Relaxed crystal structures

PmDyHg2 (Fm-3m), relaxed in r2SCAN:
{"group": "Fm-3m", "cell": {"a": 7.484}, "sites": [["Pm", "4a", 0, 0, 0], ["Dy", "4b", 0.5, 0.5, 0.5], ["Hg", "8c", 0.25, 0.25, 0.25]]}

DyPd2Sn (Fm-3m), relaxed in r2SCAN:
{"group": "Fm-3m", "cell": {"a": 6.741}, "sites": [["Sn", "4a", 0, 0, 0], ["Dy", "4b", 0.5, 0.5, 0.5], ["Pd", "8c", 0.25, 0.25, 0.25]]}

DyPd2In (Fm-3m), relaxed in r2SCAN:
{"group": "Fm-3m", "cell": {"a": 6.74}, "sites": [["In", "4a", 0, 0, 0], ["Dy", "4b", 0.5, 0.5, 0.5], ["Pd", "8c", 0.25, 0.25, 0.25]]}

DyPd2Pb (Fm-3m), relaxed in r2SCAN:
{"group": "Fm-3m", "cell": {"a": 6.831}, "sites": [["Pb", "4a", 0, 0, 0], ["Dy", "4b", 0.5, 0.5, 0.5], ["Pd", "8c", 0.25, 0.25, 0.25]]}

DyPd2Tl (Fm-3m), relaxed in r2SCAN:
{"group": "Fm-3m", "cell": {"a": 6.787}, "sites": [["Tl", "4a", 0, 0, 0], ["Dy", "4b", 0.5, 0.5, 0.5], ["Pd", "8c", 0.25, 0.25, 0.25]]}

DyCu2In (Fm-3m), relaxed in r2SCAN:
{"group": "Fm-3m", "cell": {"a": 6.577}, "sites": [["In", "4a", 0, 0, 0], ["Dy", "4b", 0.5, 0.5, 0.5], ["Cu", "8c", 0.25, 0.25, 0.25]]}

DyPd2Sn (P63/mmc), relaxed in r2SCAN:
{"group": "P6_3/mmc", "cell": {"a": 4.559, "c": 8.909}, "sites": [["Sn", "2a", 0, 0, 0], ["Dy", "2c", "1/3", "2/3", 0.25], ["Pd", "4f", "1/3", "2/3", 0.5847]]}

DyPd2Ga (Fm-3m), relaxed in r2SCAN:
{"group": "Fm-3m", "cell": {"a": 6.567}, "sites": [["Ga", "4a", 0, 0, 0], ["Dy", "4b", 0.5, 0.5, 0.5], ["Pd", "8c", 0.25, 0.25, 0.25]]}

DyRh2Sn (Fm-3m), relaxed in r2SCAN:
{"group": "Fm-3m", "cell": {"a": 6.604}, "sites": [["Sn", "4a", 0, 0, 0], ["Dy", "4b", 0.5, 0.5, 0.5], ["Rh", "8c", 0.25, 0.25, 0.25]]}

DyRh2Sn (I4/mmm), relaxed in r2SCAN:
{"group": "I4/mmm", "cell": {"a": 4.492, "c": 7.11}, "sites": [["Sn", "2a", 0, 0, 0], ["Dy", "2b", 0, 0, 0.5], ["Rh", "4d", 0, 0.5, 0.25]]}
